Relaxed surfaces of Ag2Se (I4132)

Miller indices refer to the conventional cell with roughly a = 10.1 Å. A slab's termination, or an adsorbate's site, needn't be the most stable one. Unless it was free, the lattice is the bulk crystal's, which may come from another functional.

A (100) slab (48 Ag and 24 Se atoms), relaxed in r2SCAN with the first 28 atoms held:
72
Lattice="10.0133 0 0 0 10.0133 0 0 0 29.5454" pbc="T T F"
Ag 5.007 7.51 12.207
Ag 3.755 1.252 12.269
Ag 0 2.503 12.332
Ag 6.258 3.755 12.269
Se 0.196 5.203 13.325
Se 9.817 9.817 13.325
Ag 7.51 1.314 13.521
Ag 2.503 3.692 13.521
Ag 7.51 6.196 13.521
Ag 2.503 8.824 13.521
Se 4.811 5.203 13.717
Se 5.203 9.817 13.717
Ag 5.007 2.503 14.71
Ag 1.252 1.252 14.773
Ag 8.762 3.755 14.773
Ag 0 7.51 14.835
Se 2.699 7.314 15.829
Se 7.314 7.706 15.829
Ag 3.692 0 16.024
Ag 8.824 0 16.024
Ag 1.189 5.007 16.024
Ag 6.321 5.007 16.024
Se 7.314 2.307 16.22
Se 2.699 2.699 16.22
Ag 0 2.503 17.213
Ag 8.762 6.258 17.276
Ag 5.007 7.51 17.339
Ag 1.252 8.762 17.276
Se 0.05 5.194 7.641
Se 5.066 9.79 7.844
Se 0.036 0.223 8.041
Se 5.036 4.695 8.286
Ag 7.554 9.895 8.308
Ag 7.743 4.268 8.431
Ag 0.196 2.752 8.515
Ag 2.39 4.787 8.599
Ag 5.612 2.212 8.698
Ag 9.116 6.876 9.292
Ag 3.252 0.874 9.409
Ag 1.348 8.664 9.493
Ag 4.142 8.189 9.586
Ag 6.247 6.214 9.9
Ag 9.303 0.097 10.657
Se 7.65 2.347 10.746
Ag 6.034 0.018 10.86
Se 2.231 2.734 10.859
Ag 3.906 4.907 10.968
Ag 8.713 4.845 11.126
Se 2.436 7.213 11.242
Se 7.687 7.78 11.274
Se 5.304 0.068 18.303
Se 4.737 4.829 18.271
Ag 7.671 3.804 18.419
Ag 7.61 8.61 18.577
Se 9.783 0.272 18.687
Ag 2.485 6.483 18.686
Se 0.156 4.867 18.799
Ag 2.407 3.214 18.889
Ag 6.302 6.27 19.646
Ag 4.328 8.375 19.959
Ag 3.853 1.155 20.052
Ag 1.629 9.265 20.137
Ag 5.641 3.401 20.253
Ag 0.291 6.904 20.847
Ag 7.73 0.114 20.946
Ag 9.764 2.307 21.031
Ag 8.249 4.774 21.115
Ag 2.621 4.963 21.237
Se 7.821 7.481 21.26
Se 2.28 2.467 21.504
Se 2.727 7.45 21.702
Se 7.323 2.453 21.904

A (110) slab (32 Ag and 16 Se atoms), relaxed in r2SCAN with the first 20 atoms held:
48
Lattice="8.6718 0 0 -2.8906 8.1758 0 0 0 28.561" pbc="T T F"
Ag 3.577 0.537 11.581
Ag -2.132 7.639 11.581
Se 5.894 1.724 12.51
Ag 5.059 4.088 12.51
Se 4.223 6.452 12.51
Se 1.332 1.884 12.787
Se 0.113 6.292 12.787
Ag -0.759 3.603 13.351
Ag 2.204 4.573 13.351
Ag 3.649 2.095 14.28
Ag 6.468 6.081 14.28
Ag 6.468 1.559 15.21
Ag 3.649 6.617 15.21
Se 0.113 0.16 15.774
Se 1.332 8.016 15.774
Se -1.106 4.088 16.051
Se 2.551 4.088 16.051
Ag 5.059 4.088 16.051
Ag 2.204 1.507 16.98
Ag -0.759 6.668 16.98
Ag 4.001 1.105 8.116
Se 3.25 3.529 8.302
Se 1.958 6.954 8.289
Ag 1.271 1.828 8.391
Ag 0.758 4.629 8.594
Se 6.977 3.84 8.705
Ag -0.562 7.225 8.996
Se 5.649 7.994 9.03
Ag 4.972 5.48 9.836
Ag 5.131 2.542 10.127
Ag -0.623 2.042 10.58
Ag 2.334 3.132 10.749
Ag 2.201 6.357 10.78
Ag -0.963 5.01 10.863
Ag 5.073 1.282 17.698
Ag 1.967 6.026 17.781
Ag 5.052 6.975 17.812
Ag -0.688 1.951 17.981
Ag 6.54 4.535 18.434
Ag 3.717 3.705 18.725
Se 1.572 2.229 19.531
Ag 3.118 0.166 19.565
Se 5.931 2.362 19.856
Ag 3.114 7.962 19.967
Ag 0.146 0.237 20.17
Se 4.983 5.979 20.259
Se 1.323 6.056 20.272
Ag -1.153 6.08 20.445

A (211) slab (48 Ag and 24 Se atoms), relaxed in r2SCAN with the first 35 atoms held:
72
Lattice="8.6718 0 0 0 14.161 0 0 0 28.6565" pbc="T T F"
Ag 7.949 1.77 11.773
Ag 5.095 2.611 12.259
Ag 0.686 4.381 12.31
Se 0.113 7.08 12.475
Se 4.223 6.804 12.635
Ag 2.132 1.77 12.744
Ag 6.468 12.391 12.744
Ag 6.54 5.31 12.846
Ag 2.204 8.851 12.846
Se 0.113 13.884 12.955
Se 4.223 0 13.115
Ag 7.913 9.691 13.332
Ag 3.649 11.461 13.281
Ag 5.059 8.851 13.817
Ag 6.54 0.929 14.303
Ag 2.132 6.24 14.354
Se 1.332 10.898 14.679
Se 1.785 3.54 14.839
Se 5.442 3.54 14.839
Ag 7.949 3.54 14.839
Ag 7.949 7.08 14.839
Se 5.894 10.898 14.999
Ag 5.095 6.24 15.325
Ag 0.686 0.929 15.376
Ag 2.168 8.851 15.861
Ag 7.985 9.691 16.347
Ag 3.577 11.461 16.398
Se 3.004 0 16.563
Se 7.113 13.884 16.723
Ag 0.686 5.31 16.832
Ag 5.022 8.851 16.832
Ag 5.095 1.77 16.934
Ag 0.759 12.391 16.934
Se 3.004 6.804 17.043
Se 7.113 7.08 17.203
Se 4.97 0.06 7.726
Ag 2.41 0.223 7.728
Se 8.604 0.036 7.903
Ag 6.576 12.322 8.86
Ag 7.018 1.783 9.031
Ag 3.737 12.335 8.969
Ag 4.147 1.967 9.288
Ag 1.206 1.834 9.676
Se 2.456 10.622 10.332
Ag 8.554 13.473 10.39
Se 7.018 3.817 10.598
Ag 3.705 8.314 10.617
Se 7.497 10.562 10.58
Se 2.82 3.534 10.738
Ag 5.415 14.13 10.782
Ag 5.018 10.728 10.862
Ag 6.481 8.147 11.409
Ag 2.416 13.153 11.442
Ag 6.7 4.383 17.55
Ag 2.289 2.633 17.583
Ag 8.038 1.86 17.752
Ag 0.876 8.058 18.236
Ag 4.9 13.195 18.364
Ag 2.267 10.527 18.813
Se 4.735 10.633 18.814
Se 4.553 3.538 18.934
Se 8.449 10.408 18.997
Ag 2.177 13.844 19.003
Se 0.337 3.782 19.086
Ag 7.539 13.317 19.209
Ag 6.047 1.701 19.968
Ag 3.14 1.952 20.354
Ag 0.263 1.564 20.499
Ag 0.815 12.083 20.703
Ag 4.619 13.746 21.238
Se 7.087 14.066 21.602
Se 2.154 14.064 21.682

A (310) slab (64 Ag and 32 Se atoms), relaxed in r2SCAN with the first 34 atoms held:
96
Lattice="10.0133 0 0 -5.0067 15.8325 0 0 0 27.066" pbc="T T F"
Se -2.699 11.207 11.406
Ag -2.503 8.332 11.494
Ag 0 12.211 11.534
Ag 1.252 1.583 11.95
Ag 1.314 5.541 11.95
Ag 6.196 5.541 11.95
Ag 1.252 9.499 11.95
Ag 7.51 2.751 12.405
Ag 5.007 14.705 12.365
Se 2.307 15.709 12.494
Ag 3.755 3.958 12.741
Se -0.196 7.668 12.865
Se -2.307 15.585 12.865
Se 5.203 8.04 12.989
Ag 5.007 1.247 13.157
Ag 2.503 13.042 13.197
Ag -1.189 10.291 13.533
Ag 3.692 10.291 13.533
Ag 0 3.503 13.909
Ag 2.503 7.54 13.869
Se 5.203 12.542 14.077
Se 7.706 4.997 14.201
Se -0.196 12.914 14.201
Ag 8.762 0.792 14.325
Se 2.307 4.874 14.572
Ag 2.503 1.999 14.661
Ag 5.007 5.878 14.701
Ag 6.258 3.166 15.116
Ag 1.252 11.083 15.116
Ag -3.818 15.041 15.116
Ag 1.314 15.041 15.116
Ag 0 8.372 15.532
Ag -2.503 12.25 15.572
Se -2.699 9.376 15.66
Se 4.873 9.87 7.245
Se 7.722 1.564 7.498
Se 0.385 9.685 7.714
Se 2.663 1.949 7.908
Ag -1.553 8.088 8.133
Ag 5.251 1.617 8.191
Ag 7.379 3.848 8.436
Ag -0.01 12.125 8.357
Ag -0.07 2.365 8.671
Ag 5.583 7.856 8.659
Ag 4.412 11.916 8.691
Ag -3.637 15.773 8.665
Ag 2.825 9.054 8.79
Ag -3.191 10.521 8.809
Se 2.461 6.272 9.057
Se -0.178 14.508 9.083
Ag 4.828 5.119 9.353
Se 7.398 6.179 9.468
Se 4.814 14.165 9.772
Ag 7.849 0.687 9.943
Ag 2.332 3.616 9.92
Ag -0.775 10.039 10.023
Ag 2.092 13.735 9.98
Ag 0.366 7.459 10.111
Ag -2.395 13.653 10.239
Ag 3.506 0.777 10.384
Ag 4.956 9.817 10.851
Se 5.261 2.997 10.968
Se -0.203 3.499 11.135
Ag 3.663 7.186 11.115
Se 2.712 11.301 11.092
Se 2.796 9.226 15.948
Ag 3.615 13.381 15.884
Se 4.845 1.208 15.986
Se 0.102 1.814 16.127
Ag 5.081 10.797 16.286
Ag 7.353 6.671 16.422
Ag 3.884 3.935 16.841
Ag -1.164 4.155 16.866
Ag -1.007 10.578 17.208
Ag 0.424 13.065 17.181
Se 4.907 6.407 17.464
Se -2.159 14.124 17.51
Ag 2.305 0.888 17.625
Se -0.211 6.721 17.598
Ag 6.092 2.243 17.913
Ag 5.356 14.477 17.916
Ag 1.562 5.003 18.024
Ag 1.798 10.492 17.958
Ag 8.521 0.865 18.178
Se 2.735 14.156 18.154
Ag 4.175 8.881 18.254
Ag 6.974 8.92 18.32
Ag 6.614 4.913 18.598
Ag -3.108 11.989 18.676
Ag 4.045 12.024 18.827
Se 2.689 2.98 19.104
Ag -0.198 8.716 19.13
Ag 0.148 2.933 19.258
Se -0.029 11.254 19.521
Se 7.677 2.913 19.777
Se 5.462 10.283 20.011
